Relaxed structures: P-3m1 PtS2(0001) on Pnma TaVO5(010)

8 cells of PtS2(0001) on 1 of TaVO5(010), with [11-20] along [001]; the film is strained by −2.3% and −3.5% in the plane and +4.3% along its normal. The learned potential PET-MAD placed the film on the substrate, for up to three pairs of terminations. DFT then relaxed up to 6 Å on each side of the interface, with the rest of the substrate held and the rest of the film rigid, and the same atoms of each slab alone.

The interface (70 O, 40 Pt, 80 S, 14 Ta and 14 V atoms), relaxed in r2SCAN+rVV10:
218
Lattice="6.9512 0 0 0 11.8862 0 0 0 60.48" pbc="T T F"
O 3.221 6.556 7.534
O 5.652 4.467 7.929
O 4.533 10.276 7.858
O 2.182 11.522 8.557
O 0.464 2.473 8.703
O 1.055 5.395 8.849
V 6.739 4.215 9.024
V 3.51 10.287 9.048
Ta 2.486 6.732 9.084
O 2.828 8.712 9.247
Ta 1.218 0.955 9.453
O 3.629 5.9 10.361
O 6.914 0.136 10.478
O 2.548 1.634 10.512
O 0.973 7.409 10.527
O 4.407 10.778 10.508
O 5.956 4.428 10.584
Ta 4.676 5.321 11.835
O 6.76 9.559 11.777
O 5.639 6.988 11.936
V 0.186 7.838 11.892
Ta 5.763 11.169 11.879
O 4.861 1.135 12.038
V 3.408 1.961 12.03
O 3.602 3.614 12.036
O 0 0 13.249
O 5.871 4.494 13.242
O 3.476 5.943 13.249
O 4.556 10.437 13.242
O 2.395 1.449 13.256
O 1.08 7.392 13.256
Ta 1.099 0.694 14.634
O 0.178 2.422 14.634
V 6.756 4.106 14.634
O 1.269 4.99 14.634
Ta 2.377 6.637 14.634
O 3.298 8.366 14.634
V 3.67 10.049 14.634
O 2.207 10.933 14.634
O 0 0 16.019
O 2.395 1.449 16.012
O 5.871 4.494 16.026
O 3.476 5.943 16.019
O 1.08 7.392 16.012
O 4.556 10.437 16.026
O 4.744 0.953 17.404
V 3.281 1.837 17.404
O 3.654 3.521 17.404
Ta 4.574 5.25 17.404
O 5.682 6.896 17.404
V 0.195 7.781 17.404
O 6.773 9.464 17.404
Ta 5.852 11.193 17.404
O 0 0 18.789
O 2.395 1.449 18.796
O 5.871 4.494 18.782
O 3.476 5.943 18.789
O 1.08 7.392 18.796
O 4.556 10.437 18.782
Ta 1.099 0.694 20.174
O 0.178 2.422 20.174
V 6.756 4.106 20.174
O 1.269 4.99 20.174
Ta 2.377 6.637 20.174
O 3.298 8.366 20.174
V 3.67 10.049 20.174
O 2.207 10.933 20.174
O 2.507 1.503 21.433
O 5.82 4.484 21.504
O 4.573 10.53 21.538
O 3.417 5.968 21.605
O 1.171 7.498 21.643
O 0.096 0.08 21.653
O 5.655 6.952 22.65
O 4.883 1.207 22.784
V 3.381 1.97 22.773
O 3.524 3.643 22.849
V 0.113 7.863 22.903
Ta 5.765 11.25 22.929
Ta 4.659 5.29 22.969
O 6.662 9.557 22.957
O 5.918 4.286 24.108
O 2.438 1.496 24.196
O 4.401 10.882 24.251
O 6.915 0.011 24.43
O 0.686 7.435 24.425
O 3.855 6.045 24.492
O 2.855 8.709 25.08
O 1.398 5.034 25.251
Ta 1.227 0.845 25.426
Ta 2.346 6.788 25.398
V 6.913 4.139 25.555
V 3.535 10.191 25.626
O 0.448 2.411 26.075
O 2.286 11.411 26.231
O 6.112 4.828 26.724
O 4.594 9.921 26.763
O 2.515 6.83 27.116
S 0.817 0.015 29.152
S 4.302 0.019 29.165
S 2.564 2.965 29.191
S 6.032 2.974 29.215
S 0.801 5.915 29.22
S 4.328 5.913 29.21
S 2.559 8.917 29.168
S 6.063 8.89 29.168
Pt 2.565 10.904 30.441
Pt 6.037 10.899 30.438
Pt 0.822 1.985 30.48
Pt 4.299 1.984 30.488
Pt 2.566 4.954 30.488
Pt 6.039 4.952 30.522
Pt 0.832 7.925 30.472
Pt 4.307 7.925 30.454
S 6.037 0.991 31.747
S 2.578 6.948 31.749
S 0.828 9.931 31.725
S 4.3 9.929 31.714
S 2.559 0.997 31.755
S 0.841 3.958 31.783
S 4.288 3.964 31.789
S 6.039 6.961 31.76
S 0.828 -0.001 34.653
S 4.304 -0.001 34.653
S 2.566 2.97 34.653
S 6.042 2.97 34.653
S 0.828 5.942 34.653
S 4.304 5.942 34.653
S 2.566 8.914 34.653
S 6.042 8.914 34.653
Pt 0.828 1.989 35.941
Pt 4.303 1.989 35.941
Pt 2.566 4.961 35.941
Pt 6.041 4.961 35.941
Pt 0.828 7.932 35.941
Pt 4.303 7.932 35.941
Pt 2.566 10.904 35.941
Pt 6.041 10.904 35.941
S 2.566 1.008 37.228
S 6.042 1.008 37.228
S 0.828 3.979 37.228
S 4.304 3.979 37.228
S 2.566 6.951 37.228
S 6.042 6.951 37.228
S 0.828 9.922 37.228
S 4.304 9.922 37.228
S 0.828 -0.001 39.965
S 4.304 -0.001 39.965
S 2.566 2.97 39.965
S 6.042 2.97 39.965
S 0.828 5.942 39.965
S 4.304 5.942 39.965
S 2.566 8.914 39.965
S 6.042 8.914 39.965
Pt 0.828 1.989 41.252
Pt 4.303 1.989 41.252
Pt 2.566 4.961 41.252
Pt 6.041 4.961 41.252
Pt 0.828 7.932 41.252
Pt 4.303 7.932 41.252
Pt 2.566 10.904 41.252
Pt 6.041 10.904 41.252
S 2.566 1.008 42.539
S 6.042 1.008 42.539
S 0.828 3.979 42.539
S 4.304 3.979 42.539
S 2.566 6.951 42.539
S 6.042 6.951 42.539
S 0.828 9.922 42.539
S 4.304 9.922 42.539
S 0.828 -0.001 45.276
S 4.304 -0.001 45.276
S 2.566 2.97 45.276
S 6.042 2.97 45.276
S 0.828 5.942 45.276
S 4.304 5.942 45.276
S 2.566 8.914 45.276
S 6.042 8.914 45.276
Pt 0.828 1.989 46.563
Pt 4.303 1.989 46.563
Pt 2.566 4.961 46.563
Pt 6.041 4.961 46.563
Pt 0.828 7.932 46.563
Pt 4.303 7.932 46.563
Pt 2.566 10.904 46.563
Pt 6.041 10.904 46.563
S 2.566 1.008 47.851
S 6.042 1.008 47.851
S 0.828 3.979 47.851
S 4.304 3.979 47.851
S 2.566 6.951 47.851
S 6.042 6.951 47.851
S 0.828 9.922 47.851
S 4.304 9.922 47.851
S 0.824 0.029 50.564
S 4.3 0.029 50.564
S 2.562 3.001 50.564
S 6.038 3.001 50.564
S 0.824 5.972 50.564
S 4.3 5.972 50.564
S 2.562 8.944 50.564
S 6.038 8.944 50.564
Pt 0.824 2.019 51.839
Pt 4.3 2.019 51.839
Pt 2.562 4.99 51.839
Pt 6.037 4.99 51.839
Pt 0.824 7.962 51.839
Pt 4.3 7.962 51.839
Pt 2.562 10.933 51.839
Pt 6.037 10.933 51.839
S 2.562 1.039 53.138
S 6.038 1.039 53.138
S 0.824 4.011 53.138
S 4.3 4.011 53.138
S 2.562 6.982 53.138
S 6.038 6.982 53.138
S 0.824 9.954 53.138
S 4.3 9.954 53.138

The strained slab of P-3m1 PtS2(0001) alone (40 Pt and 80 S atoms), relaxed in r2SCAN+rVV10:
120
Lattice="6.9512 0 0 0 11.8862 0 0 0 38.4" pbc="T T F"
S 2.583 2.967 7.211
S 6.058 2.967 7.211
S 0.845 5.939 7.211
S 4.321 5.939 7.212
S 2.583 8.911 7.212
S 6.058 8.911 7.212
S 0.845 11.882 7.211
S 4.32 11.882 7.211
Pt 0.845 1.986 8.501
Pt 4.32 1.986 8.501
Pt 2.582 4.958 8.501
Pt 6.059 4.958 8.501
Pt 0.845 7.929 8.501
Pt 4.32 7.93 8.501
Pt 2.583 10.902 8.501
Pt 6.058 10.902 8.501
S 2.582 1.006 9.778
S 6.059 1.006 9.778
S 0.845 3.977 9.778
S 4.321 3.977 9.777
S 2.583 6.948 9.777
S 6.058 6.948 9.777
S 0.845 9.92 9.777
S 4.321 9.92 9.777
S 0.844 0.029 12.601
S 4.32 0.029 12.601
S 2.582 3.001 12.601
S 6.058 3.001 12.601
S 0.844 5.973 12.601
S 4.32 5.973 12.601
S 2.582 8.944 12.601
S 6.058 8.944 12.601
Pt 0.844 2.02 13.888
Pt 4.319 2.02 13.888
Pt 2.582 4.991 13.888
Pt 6.057 4.991 13.888
Pt 0.844 7.963 13.888
Pt 4.319 7.963 13.888
Pt 2.582 10.934 13.888
Pt 6.057 10.934 13.888
S 2.582 1.038 15.176
S 6.058 1.038 15.176
S 0.844 4.01 15.176
S 4.32 4.01 15.176
S 2.582 6.981 15.176
S 6.058 6.981 15.176
S 0.844 9.953 15.176
S 4.32 9.953 15.176
S 0.844 0.029 17.912
S 4.32 0.029 17.912
S 2.582 3.001 17.912
S 6.058 3.001 17.912
S 0.844 5.973 17.912
S 4.32 5.973 17.912
S 2.582 8.944 17.912
S 6.058 8.944 17.912
Pt 0.844 2.02 19.199
Pt 4.319 2.02 19.199
Pt 2.582 4.991 19.199
Pt 6.057 4.991 19.199
Pt 0.844 7.963 19.199
Pt 4.319 7.963 19.199
Pt 2.582 10.934 19.199
Pt 6.057 10.934 19.199
S 2.582 1.038 20.487
S 6.058 1.038 20.487
S 0.844 4.01 20.487
S 4.32 4.01 20.487
S 2.582 6.981 20.487
S 6.058 6.981 20.487
S 0.844 9.953 20.487
S 4.32 9.953 20.487
S 0.844 0.029 23.223
S 4.32 0.029 23.223
S 2.582 3.001 23.223
S 6.058 3.001 23.223
S 0.844 5.973 23.223
S 4.32 5.973 23.223
S 2.582 8.944 23.223
S 6.058 8.944 23.223
Pt 0.844 2.02 24.51
Pt 4.319 2.02 24.51
Pt 2.582 4.991 24.51
Pt 6.057 4.991 24.51
Pt 0.844 7.963 24.51
Pt 4.319 7.963 24.51
Pt 2.582 10.934 24.51
Pt 6.057 10.934 24.51
S 2.582 1.038 25.798
S 6.058 1.038 25.798
S 0.844 4.01 25.798
S 4.32 4.01 25.798
S 2.582 6.981 25.798
S 6.058 6.981 25.798
S 0.844 9.953 25.798
S 4.32 9.953 25.798
S 0.84 0.06 28.511
S 4.316 0.06 28.511
S 2.578 3.031 28.511
S 6.054 3.031 28.511
S 0.84 6.003 28.511
S 4.316 6.003 28.511
S 2.578 8.974 28.511
S 6.054 8.974 28.511
Pt 0.84 2.049 29.787
Pt 4.316 2.049 29.787
Pt 2.578 5.021 29.787
Pt 6.053 5.021 29.787
Pt 0.84 7.992 29.787
Pt 4.316 7.992 29.787
Pt 2.578 10.964 29.787
Pt 6.053 10.964 29.787
S 2.578 1.07 31.085
S 6.054 1.07 31.085
S 0.84 4.041 31.085
S 4.316 4.041 31.085
S 2.578 7.013 31.085
S 6.054 7.013 31.085
S 0.84 9.984 31.085
S 4.316 9.984 31.085
